Relaxed surfaces of BaPd2As2 (P4/mmm)

Miller indices refer to the conventional cell with roughly a = 4.4 Å, c = 5.8 Å. A slab's termination, or an adsorbate's site, needn't be the most stable one. Unless it was free, the lattice is the bulk crystal's, which may come from another functional.

A (001) slab (8 As, 4 Ba and 8 Pd atoms), relaxed in r2SCAN:
20
Lattice="6.1884 0 0 0 6.1884 0 0 0 27.4443" pbc="T T F"
Ba 0 0 8.457
As 3.094 0 9.487
As 0 3.094 9.487
Pd 1.58 1.58 10.862
Pd 4.609 1.58 10.862
Pd 1.58 4.609 10.862
Pd 4.609 4.609 10.862
As 3.094 0 12.145
As 0 3.094 12.145
Ba 0 0 13.722
Ba 3.094 3.094 13.722
As 3.094 0 15.299
As 0 3.094 15.299
Pd 1.58 1.58 16.582
Pd 4.609 1.58 16.582
Pd 1.58 4.609 16.582
Pd 4.609 4.609 16.582
As 3.094 0 17.957
As 0 3.094 17.957
Ba 0 0 18.988

A (001) slab with Ba beyond the crystal's formula (4 As, 3 Ba and 4 Pd atoms), relaxed in r2SCAN:
11
Lattice="4.3758 0 0 0 4.3758 0 0 0 27.4443" pbc="T T F"
Ba 0 0 8.353
As 2.188 2.188 9.377
Pd 2.188 0 10.838
Pd 0 2.188 10.838
As 2.188 2.188 12.202
Ba 0 0 13.722
As 2.188 2.188 15.242
Pd 2.188 0 16.606
Pd 0 2.188 16.606
As 2.188 2.188 18.068
Ba 0 0 19.092
